Relaxed surfaces of Nb2MoB2 (P4/mbm)

Miller indices refer to the conventional cell with roughly a = 6.1 Å, c = 3.3 Å. A slab's termination, or an adsorbate's site, needn't be the most stable one. Unless it was free, the lattice is the bulk crystal's, which may come from another functional.

A (211) slab (40 B, 20 Mo and 40 Nb atoms), relaxed in PBEsol:
100
Lattice="8.9037 0 0 -4.1345 12.9217 0 0 0 25.2052" pbc="T T F"
Mo 1.067 0.444 7.54
Nb 1.031 5.979 8.178
B -1.285 6.332 8.174
Nb 3.421 12.414 8.181
B 1.071 12.777 8.178
B -2.509 9.689 8.339
B 4.001 3.254 8.354
Mo -0.821 4.025 8.445
Nb 5.538 5.086 8.467
Mo 1.535 10.428 8.455
B -3.385 11.193 8.544
Nb -0.984 11.535 8.461
Nb 1.654 2.845 8.633
Nb 4.028 9.309 8.615
B -0.439 1.603 8.746
B 3.137 4.705 8.681
Nb 6.049 2.077 8.823
B 1.901 8.081 8.828
Nb -0.45 8.539 8.833
Mo 3.584 1.15 9.349
Mo 5.987 7.619 9.384
Nb 1.059 0.213 10.116
Nb 3.465 6.711 10.063
B 7.557 0.697 10.162
B 1.052 7.157 10.16
B 6.415 3.974 10.286
B -0.115 10.431 10.303
Mo 1.492 4.763 10.486
Nb -1.013 5.881 10.482
Mo 3.871 11.21 10.493
Nb 1.365 12.334 10.481
Nb -2.508 10.112 10.643
Nb 4.027 3.639 10.662
B 5.519 5.557 10.737
B -1.014 12.017 10.733
B 1.97 2.344 10.886
Nb -0.426 2.814 10.883
B 4.345 8.823 10.875
Nb 1.94 9.276 10.905
Mo 5.958 1.913 11.531
Mo -0.569 8.377 11.55
Nb 3.454 1.004 12.222
B 1.065 1.454 12.229
Nb 5.832 7.465 12.224
B 3.451 7.903 12.203
B -0.107 4.728 12.369
B 2.28 11.195 12.377
Nb 7.899 0.18 12.533
Nb 1.38 6.643 12.523
Mo 3.894 5.519 12.603
Mo -2.625 11.98 12.603
Nb 6.409 4.396 12.682
Nb -0.11 10.859 12.672
B -1.008 6.311 12.836
B 1.373 12.766 12.828
B 4.337 3.136 13.002
Nb 1.956 3.574 12.981
B -2.18 9.585 12.976
Nb 4.335 10.035 12.983
Mo -0.547 2.661 13.655
Mo 1.83 9.126 13.674
Nb 5.848 1.763 14.3
B 3.443 2.216 14.33
Nb -0.69 8.225 14.322
B 5.818 8.694 14.319
B 2.27 5.482 14.468
Nb 3.761 7.4 14.543
B 4.668 11.944 14.472
Nb 1.393 0.927 14.562
Nb -0.102 5.158 14.723
Mo 6.296 6.276 14.719
Nb 2.289 11.626 14.725
Mo -0.218 12.751 14.712
B 7.903 0.608 14.902
B 1.373 7.065 14.919
B 6.736 3.882 15.046
B 0.231 10.341 15.043
Nb 4.323 4.328 15.142
Nb -2.175 10.826 15.089
Mo 1.801 3.42 15.821
Mo 4.204 9.889 15.856
Nb -0.666 2.499 16.372
B 5.887 2.958 16.377
Nb 1.739 8.961 16.382
B 4.652 6.334 16.525
B -0.676 9.436 16.459
Nb 3.76 1.73 16.591
Nb 6.134 8.194 16.572
Nb 2.25 5.952 16.738
Nb 4.638 12.425 16.744
B -1.864 12.768 16.661
Mo 6.253 0.61 16.75
Mo -0.294 7.014 16.76
B 1.393 1.349 16.866
B 3.788 7.785 16.852
B 0.17 4.707 17.031
Nb 6.757 5.06 17.028
B 2.582 11.184 17.027
Nb 0.233 11.546 17.024
Mo -2.182 10.595 17.665

A (201) slab (20 B, 10 Mo and 20 Nb atoms), relaxed in PBEsol:
50
Lattice="6.0673 0 0 0 8.9037 0 0 0 24.6278" pbc="T T F"
B 3.721 4.014 7.519
B 5.38 8.466 7.519
Nb 4.204 1.634 7.679
Nb 4.897 6.086 7.679
Mo 6.017 3.579 7.883
Mo 3.084 8.031 7.883
Nb 1.036 1.052 8.242
B 2.381 3.118 8.205
Nb 1.998 5.504 8.242
B 0.652 7.57 8.205
B 5.414 1.964 9.631
B 3.687 6.416 9.631
Nb 4.125 4.013 9.84
Nb 4.976 8.465 9.84
Mo 3.041 1.503 10.06
Mo 6.06 5.955 10.06
Nb 1.1 3.45 10.39
Nb 1.934 7.902 10.39
B 0.664 1.058 10.565
B 2.37 5.51 10.565
B 5.419 4.348 11.84
B 3.682 8.8 11.84
Nb 4.991 1.961 12.003
Nb 4.11 6.413 12.003
Mo 3.034 3.894 12.314
Mo 0 8.346 12.314
Nb 1.957 1.375 12.625
Nb 1.076 5.827 12.625
B 0.648 3.44 12.788
B 2.385 7.892 12.788
B 3.698 2.278 14.063
B 5.403 6.73 14.063
Nb 4.968 4.338 14.238
Nb 4.133 8.79 14.238
Mo 0.007 1.833 14.568
Mo 3.027 6.285 14.568
Nb 1.942 3.775 14.788
Nb 1.091 8.227 14.788
B 2.381 1.372 14.996
B 0.653 5.824 14.996
B 5.415 0.218 16.423
Nb 4.069 2.285 16.386
B 3.686 4.67 16.423
Nb 5.032 6.737 16.386
Mo 0.051 4.209 16.745
Mo 2.983 8.661 16.745
Nb 1.171 1.702 16.949
Nb 1.863 6.154 16.949
B 2.346 3.774 17.109
B 0.688 8.226 17.109

A (310) slab (24 B, 12 Mo and 24 Nb atoms), relaxed in PBEsol:
60
Lattice="3.2582 0 0 0 19.1866 0 0 0 25.4565" pbc="T T F"
Nb 0 11.249 7.64
B 1.629 17.139 7.636
Nb 0 8.041 7.755
B 1.629 6.371 7.95
Mo 1.629 13.331 7.91
Mo 1.629 3.845 8.023
B 1.629 1.347 8.192
Nb 0 18.795 8.159
Nb 0 15.61 8.311
B 1.629 9.715 8.523
B 1.629 11.401 9.311
Nb 0 5.452 9.37
Nb 0 2.351 9.527
B 1.629 0.497 9.733
Mo 1.629 7.716 9.849
B 1.629 14.806 9.937
Mo 1.629 17.254 9.877
Nb 0 13.022 10.114
Nb 0 9.918 10.311
B 1.629 3.947 10.37
B 1.629 5.629 11.215
Nb 0 18.914 11.355
Nb 0 15.748 11.498
B 1.629 13.967 11.644
Mo 1.629 1.912 11.77
Mo 1.629 11.528 11.786
B 1.629 9.063 11.913
Nb 0 7.264 12.018
Nb 0 4.102 12.169
B 1.629 17.387 12.311
B 1.629 19.067 13.146
Nb 0 13.166 13.287
Nb 0 10.004 13.438
B 1.629 8.205 13.544
Mo 1.629 5.74 13.67
Mo 1.629 15.356 13.686
B 1.629 3.3 13.813
Nb 0 1.52 13.959
Nb 0 17.541 14.102
B 1.629 11.639 14.242
Nb 0 7.35 15.146
B 1.629 13.321 15.086
Nb 0 4.246 15.343
B 1.629 2.462 15.519
Mo 1.629 0.014 15.579
Mo 1.629 9.552 15.608
B 1.629 16.771 15.723
Nb 0 14.917 15.929
B 1.629 5.867 16.145
Nb 0 11.816 16.087
B 1.629 7.553 16.933
Nb 0 1.658 17.145
B 1.629 15.921 17.264
Nb 0 17.659 17.297
Mo 1.629 13.423 17.433
Mo 1.629 3.937 17.546
B 1.629 10.897 17.507
Nb 0 9.227 17.702
B 1.629 0.129 17.82
Nb 0 6.019 17.817

A (110) slab (12 B, 6 Mo and 12 Nb atoms), relaxed in PBEsol with the first 10 atoms held:
30
Lattice="3.2582 0 0 0 8.5805 0 0 0 27.0495" pbc="T T F"
Nb 0 2.145 11.68
Mo 1.629 0 12.29
Mo 1.629 4.29 12.29
Nb 0 6.435 12.9
B 1.629 2.145 13.501
Nb 0 0.61 14.435
Nb 0 3.68 14.435
B 1.629 5.501 14.435
B 1.629 7.369 14.435
B 1.629 2.145 15.369
Nb 0 6.435 7.53
Mo 1.629 4.36 8.004
Mo 1.629 8.511 8.004
Nb 0 2.145 8.66
B 1.629 6.435 9.226
B 1.629 1.212 10.118
B 1.629 3.078 10.118
Nb 0 4.893 10.141
Nb 0 7.978 10.141
B 1.629 6.435 11.088
Nb 0 6.435 15.972
Mo 1.629 4.312 16.577
Mo 1.629 8.559 16.577
Nb 0 2.145 17.26
B 1.629 6.435 17.716
B 1.629 1.231 18.586
B 1.629 3.059 18.586
Nb 0 4.909 18.742
Nb 0 7.962 18.742
B 1.629 6.435 19.432

A (211) slab (20 B, 10 Mo and 20 Nb atoms), relaxed in PBEsol with the first 17 atoms held:
50
Lattice="6.8868 0 0 -3.0829 8.3529 0 0 0 24.5358" pbc="T T F"
Mo 3.033 4.932 10.891
B 5.157 0.491 11.572
Nb 4.76 2.884 11.56
B -0.599 6.613 11.706
Mo 0.36 1.742 11.933
Nb 3.979 7.341 11.856
Nb 0.546 4.497 12.01
B -1.763 5.224 12.16
Nb 2.847 0.601 12.306
B 2.451 2.994 12.295
Mo 1.492 6.905 12.976
Nb 3.219 4.857 13.645
B 3.615 2.464 13.657
B 0.942 0.233 13.791
Nb 5.52 0.961 13.941
Mo -1.181 3.715 14.018
Nb -0.995 6.47 14.095
B -1.685 4.957 7.513
Nb -2.162 7.239 7.512
B 2.465 2.638 7.684
Nb 0.208 3.436 7.805
Mo 0.329 6.202 7.796
Nb 3.674 0.587 7.949
B 1.428 1.301 8.009
Nb 2.834 4.962 8.178
B 2.452 7.334 8.164
Mo 4.561 2.986 8.725
Nb 6.298 0.925 9.413
B 3.61 6.859 9.494
B 0.939 4.639 9.63
Nb -1.361 5.366 9.818
Mo -1.171 8.106 9.811
Nb 2.092 2.519 9.987
B -0.225 3.25 10.07
B 4 1.028 10.214
Nb 1.313 6.97 10.23
B 3.577 7.185 14.246
Nb 1.297 2.557 14.425
B 0.911 4.98 14.375
Mo 3.038 0.524 15.202
Nb 1.674 6.853 15.727
B 2.073 4.444 15.784
Nb 3.981 2.936 15.916
B -0.616 2.167 15.999
Nb 0.517 0.038 16.084
Mo 4.163 5.661 16.107
B 5.148 0.835 16.228
Nb -0.221 4.553 16.362
B -0.694 6.898 16.383
Mo 1.509 2.622 16.996

A (311) slab (28 B, 14 Mo and 28 Nb atoms), relaxed in PBEsol:
70
Lattice="6.8868 0 0 2.2625 10.5342 0 0 0 25.8831" pbc="T T F"
Nb 3.157 9.848 7.513
Nb 3.643 1.007 7.629
B 1.415 1.515 7.691
B 3.683 7.592 7.976
Mo 5.653 8.882 8.019
Mo 4.503 3.493 8.056
B 7.778 10.045 8.152
Nb 5.559 6.151 8.539
B 7.803 5.354 8.583
Nb 8.17 7.713 8.623
Nb 6.269 1.652 8.976
B 6.68 4.081 9.027
Nb 2.07 3.298 9.15
Mo 3.012 5.87 9.498
B 8.952 9.821 9.543
Mo 1.925 0.555 9.695
B 3.988 1.904 9.746
B 6.285 7.678 10.127
Nb 3.978 8.437 10.159
Nb 6.661 10.081 10.272
Nb 4.761 3.998 10.633
B 5.105 6.401 10.81
Nb 7.418 5.638 10.875
B 5.182 1.659 11.154
Mo 7.26 2.934 11.244
Mo 8.371 8.191 11.286
B 2.451 4.251 11.369
Nb 0.173 0.235 11.758
B 4.749 10.01 11.785
Nb 2.865 1.907 11.879
Nb 3.2 6.337 12.346
Nb 5.879 7.991 12.495
B 3.575 8.741 12.503
B 3.615 4.005 12.802
Mo 4.575 0.025 12.942
Mo 5.706 5.292 12.942
B 7.797 6.58 13.081
B 0.95 1.844 13.38
Nb 5.533 2.594 13.388
Nb 1.325 4.248 13.537
Nb 8.547 8.678 14.004
B 6.663 0.575 14.098
Nb 4.352 10.35 14.125
B 2.074 6.333 14.515
Mo 3.041 2.394 14.598
Mo 4.152 7.65 14.639
B 6.23 8.926 14.729
Nb 3.994 4.947 15.008
B 6.307 4.183 15.073
Nb 6.65 6.587 15.25
Nb 4.751 0.504 15.611
Nb 0.547 2.148 15.725
B 5.127 2.906 15.756
B 7.424 8.681 16.137
Mo 2.599 10.029 16.188
B 2.46 0.764 16.341
Mo 1.513 4.715 16.385
Nb 2.455 7.287 16.733
B 4.731 6.503 16.856
Nb 5.143 8.933 16.907
Nb 3.241 2.871 17.26
Nb 5.853 4.433 17.344
B 3.609 5.231 17.3
B 3.633 0.539 17.731
Mo 6.909 7.092 17.828
Mo 5.759 1.703 17.864
B 0.842 2.993 17.907
B 3.11 9.07 18.192
Nb 7.769 9.577 18.255
Nb 1.368 0.736 18.37

A (221) slab (24 B, 12 Mo and 24 Nb atoms), relaxed in PBEsol with the first 22 atoms held:
60
Lattice="8.5805 0 0 4.2903 7.8019 0 0 0 25.1364" pbc="T T F"
B 2.145 1.057 10.58
Nb 6.435 2.748 10.973
B 5.501 0.543 11.36
B 7.369 0.543 11.36
Mo 4.29 4.444 11.36
Mo 8.581 4.444 11.36
Nb 10.726 6.14 11.746
B 2.145 0.03 12.14
Nb 3.68 1.904 12.256
Nb 9.19 1.904 12.256
B 2.145 3.778 12.371
Nb 6.435 5.469 12.765
B 5.501 3.265 13.152
B 7.369 3.265 13.152
Mo 4.29 7.165 13.152
Mo 8.581 7.165 13.152
Nb 6.435 1.06 13.538
B 2.145 2.751 13.932
Nb 3.68 4.625 14.047
Nb 9.19 4.625 14.047
B 10.726 6.499 14.163
Nb 2.145 0.389 14.557
Nb 10.726 5.077 7.551
B 2.997 2.943 7.912
B 9.874 2.943 7.912
Mo 4.307 6.791 7.88
Mo 8.564 6.791 7.88
Nb 2.145 0.736 8.277
B 6.435 2.387 8.685
Nb 4.865 4.261 8.683
Nb 8.006 4.261 8.683
B 6.435 6.106 8.71
Nb 6.435 0.025 9.205
Mo 4.292 1.716 9.443
Mo 8.579 1.716 9.443
B 9.78 5.622 9.578
B 11.671 5.622 9.578
Nb 2.145 3.425 10.047
B 6.435 5.1 10.326
Nb 4.899 6.979 10.433
Nb 7.972 6.979 10.433
Mo 4.281 2.094 14.946
Mo 8.59 2.094 14.946
B 5.496 5.991 14.954
B 7.375 5.991 14.954
Nb 6.435 3.805 15.278
B 6.435 1.473 15.84
B 10.726 5.472 15.763
Nb 9.184 7.351 15.89
Nb 12.267 7.351 15.89
Nb 2.145 3.097 16.266
B 1.262 0.932 16.701
B 3.028 0.932 16.701
Mo 4.302 4.753 16.74
Mo 8.568 4.753 16.74
Nb 6.435 6.461 17.01
B 6.435 0.561 17.33
Nb 4.966 2.245 17.479
Nb 7.905 2.245 17.479
B 6.435 4.129 17.626

A (111) slab (16 B, 8 Mo and 16 Nb atoms), relaxed in PBEsol with the first 16 atoms held:
40
Lattice="6.8868 0 0 1.5415 6.7121 0 0 0 24.9629" pbc="T T F"
Nb 4.389 6.237 10.722
B 2.484 4.72 10.918
Mo 0.36 0.287 11.651
Nb 2.088 2.442 11.651
Mo 4.575 3.643 11.651
Nb 7.062 4.844 11.651
B 6.665 2.566 12.383
Nb 4.76 1.049 12.579
B 2.451 0.404 12.948
B 5.157 5.655 12.948
Nb 2.847 5.01 13.317
B 0.942 3.493 13.513
Nb 0.546 1.215 14.246
Mo 3.033 2.416 14.246
Nb 5.52 3.617 14.246
Mo 7.247 5.772 14.246
Nb 0.875 3.439 7.573
B 6.664 1.475 7.906
B 5.602 2.809 7.906
Nb 4.426 0.783 8.242
B 4.057 5.973 8.427
Mo 1.877 1.501 8.985
Nb 3.647 3.659 9.04
Mo 6.097 4.849 8.985
Nb 1.71 6.091 9.04
B 1.322 3.795 9.779
Nb 6.314 2.286 10.073
B 5.153 0.167 10.355
B 3.989 1.629 10.355
B 5.126 1.34 14.946
Nb 4.749 6.525 15.136
B 3.596 4.439 15.593
B 2.459 5.867 15.593
Nb 1.291 3.771 15.849
B 6.302 2.277 16.167
Nb 5.847 0.014 16.71
Nb 3.995 2.339 16.71
Mo 1.555 1.149 16.814
Mo 5.682 4.615 16.814
B 3.634 0.151 17.395

A (100) slab (12 B, 6 Mo and 12 Nb atoms), relaxed in PBEsol:
30
Lattice="3.2582 0 0 0 6.0673 0 0 0 32.1197" pbc="T T F"
Nb 0 5.067 7.548
B 1.629 0.568 7.97
Mo 1.629 3.014 8.417
B 1.629 5.359 9.196
Nb 0 1.105 9.569
Nb 0 4.106 10.412
B 1.629 2.39 10.836
Mo 1.629 0.006 11.517
B 1.629 3.699 12.164
Nb 0 1.955 12.592
Nb 0 4.986 13.461
B 1.629 0.667 13.886
Mo 1.629 3.038 14.54
B 1.629 5.417 15.203
Nb 0 1.094 15.631
Nb 0 4.128 16.489
B 1.629 2.384 16.916
Mo 1.629 0.005 17.58
B 1.629 3.701 18.234
Nb 0 1.952 18.659
Nb 0 4.988 19.527
B 1.629 0.665 19.956
Mo 1.629 3.04 20.603
B 1.629 5.424 21.284
Nb 0 1.072 21.708
Nb 0 4.139 22.551
B 1.629 2.325 22.924
Mo 1.629 6.048 23.703
B 1.629 3.602 24.149
Nb 0 2.033 24.572

A (210) slab (32 B, 16 Mo and 32 Nb atoms), relaxed in PBEsol:
80
Lattice="3.2582 0 0 0 27.134 0 0 0 25.6336" pbc="T T F"
Mo 1.629 25.662 7.537
B 1.629 6.366 7.946
B 1.629 19.956 7.926
B 1.629 23.402 8.034
B 1.629 9.719 8.069
Nb 0 8.061 8.226
Nb 0 21.655 8.217
Nb 0 0.465 8.71
Mo 1.629 2.697 8.709
Nb 0 14.125 8.74
Mo 1.629 16.212 8.722
Nb 0 4.937 8.828
Nb 0 18.512 8.799
Nb 0 10.941 9.173
Nb 0 24.547 9.258
B 1.629 9.169 9.7
B 1.629 22.739 9.671
B 1.629 12.718 9.809
B 1.629 26.256 9.796
Mo 1.629 20.354 10.13
Mo 1.629 6.78 10.153
B 1.629 0.9 10.386
B 1.629 14.469 10.386
B 1.629 4.354 10.545
B 1.629 17.929 10.521
Nb 0 2.616 10.943
Nb 0 16.189 10.95
Nb 0 8.639 11.359
Mo 1.629 10.878 11.428
Nb 0 22.19 11.372
Mo 1.629 24.427 11.5
Nb 0 13.106 11.566
Nb 0 26.652 11.573
Nb 0 19.08 11.933
Nb 0 5.496 11.962
B 1.629 3.754 12.342
B 1.629 17.331 12.321
B 1.629 7.242 12.525
B 1.629 20.819 12.518
Mo 1.629 1.348 12.815
Mo 1.629 14.932 12.819
B 1.629 9.038 13.109
B 1.629 22.595 13.115
B 1.629 12.526 13.291
B 1.629 26.083 13.312
Nb 0 10.784 13.671
Nb 0 24.335 13.7
Nb 0 3.174 14.067
Nb 0 16.762 14.061
Mo 1.629 18.987 14.134
Mo 1.629 5.402 14.205
Nb 0 7.641 14.274
Nb 0 21.224 14.261
Nb 0 0.091 14.683
Nb 0 13.665 14.69
B 1.629 11.926 15.088
B 1.629 25.485 15.113
B 1.629 1.812 15.247
B 1.629 15.381 15.248
Mo 1.629 9.501 15.48
Mo 1.629 23.06 15.503
B 1.629 3.562 15.824
B 1.629 17.159 15.837
B 1.629 7.111 15.933
B 1.629 20.676 15.963
Nb 0 18.868 16.376
Nb 0 5.339 16.461
Nb 0 11.343 16.806
Nb 0 24.902 16.834
Mo 1.629 0.069 16.912
Nb 0 2.155 16.894
Mo 1.629 13.583 16.924
Nb 0 15.815 16.924
Nb 0 8.219 17.408
Nb 0 21.759 17.417
B 1.629 6.562 17.565
B 1.629 20.012 17.599
B 1.629 9.915 17.688
B 1.629 23.458 17.708
Mo 1.629 17.752 18.097

A (320) slab (28 B, 14 Mo and 28 Nb atoms), relaxed in PBEsol with the first 28 atoms held:
70
Lattice="3.2582 0 0 0 21.8761 0 0 0 26.2583" pbc="T T F"
Nb 0 6.554 11.057
Nb 0 0.54 11.42
B 1.629 8.339 11.414
B 1.629 13.645 11.522
Mo 1.629 20.193 11.597
B 1.629 4.865 11.671
B 1.629 10.171 11.78
Nb 0 17.97 11.774
Nb 0 11.957 12.137
Mo 1.629 2.524 12.438
Nb 0 14.968 12.739
Nb 0 8.954 13.102
B 1.629 16.753 13.097
B 1.629 0.183 13.205
Mo 1.629 6.731 13.28
B 1.629 13.279 13.354
Nb 0 4.508 13.457
B 1.629 18.585 13.463
Nb 0 20.371 13.82
Mo 1.629 10.938 14.121
Nb 0 1.506 14.422
B 1.629 3.291 14.779
Nb 0 17.368 14.785
B 1.629 8.597 14.888
Mo 1.629 15.145 14.963
B 1.629 21.693 15.037
B 1.629 5.123 15.146
Nb 0 12.922 15.14
Mo 1.629 21.005 7.532
Nb 0 11.597 7.847
Mo 1.629 3.457 8.235
Nb 0 5.554 8.187
B 1.629 13.363 8.183
B 1.629 18.742 8.301
Nb 0 1.134 8.462
B 1.629 10.007 8.477
B 1.629 15.19 8.517
Nb 0 17.039 8.723
Mo 1.629 7.545 9.002
Nb 0 20.041 9.354
Nb 0 14.048 9.657
B 1.629 21.815 9.712
B 1.629 5.236 9.846
Mo 1.629 11.78 9.95
B 1.629 18.303 10.009
B 1.629 1.778 10.078
Nb 0 9.5 10.083
Nb 0 3.546 10.454
Mo 1.629 16.015 10.754
Nb 0 6.912 15.514
Mo 1.629 19.337 15.793
Nb 0 9.928 16.086
Nb 0 3.977 16.477
B 1.629 11.701 16.469
B 1.629 17.038 16.498
Mo 1.629 1.696 16.61
B 1.629 8.238 16.714
B 1.629 13.511 16.827
Nb 0 21.313 16.897
Nb 0 15.352 17.235
Mo 1.629 5.956 17.572
Nb 0 18.328 17.8
B 1.629 20.176 18.021
B 1.629 3.47 18.078
Nb 0 12.222 18.055
B 1.629 16.696 18.178
Mo 1.629 10.109 18.295
B 1.629 0.122 18.369
Nb 0 7.924 18.366
Nb 0 1.88 18.711

A (210) slab (16 B, 8 Mo and 16 Nb atoms), relaxed in PBEsol with the first 15 atoms held:
40
Lattice="3.2582 0 0 0 13.567 0 0 0 25.3382" pbc="T T F"
Nb 0 2.614 10.975
Nb 0 8.626 11.36
Mo 1.629 10.854 11.46
Nb 0 13.081 11.56
Nb 0 5.527 11.946
B 1.629 3.775 12.346
B 1.629 7.254 12.521
Mo 1.629 1.357 12.817
B 1.629 9.026 13.112
B 1.629 12.506 13.287
Nb 0 10.754 13.688
Nb 0 3.199 14.074
Mo 1.629 5.427 14.174
Nb 0 7.655 14.273
Nb 0 0.1 14.659
Mo 1.629 12.113 7.522
B 1.629 6.408 7.916
B 1.629 9.84 8.011
Nb 0 8.099 8.197
Nb 0 0.482 8.707
Mo 1.629 2.715 8.721
Nb 0 4.957 8.822
Nb 0 10.991 9.231
B 1.629 9.173 9.652
B 1.629 12.697 9.784
Mo 1.629 6.793 10.127
B 1.629 0.907 10.386
B 1.629 4.358 10.541
B 1.629 11.927 15.085
B 1.629 1.829 15.237
Mo 1.629 9.512 15.487
B 1.629 3.587 15.817
B 1.629 7.124 15.928
Nb 0 5.36 16.451
Nb 0 11.376 16.814
Mo 1.629 0.095 16.894
Nb 0 2.172 16.885
Nb 0 8.246 17.395
B 1.629 6.58 17.556
B 1.629 9.962 17.682
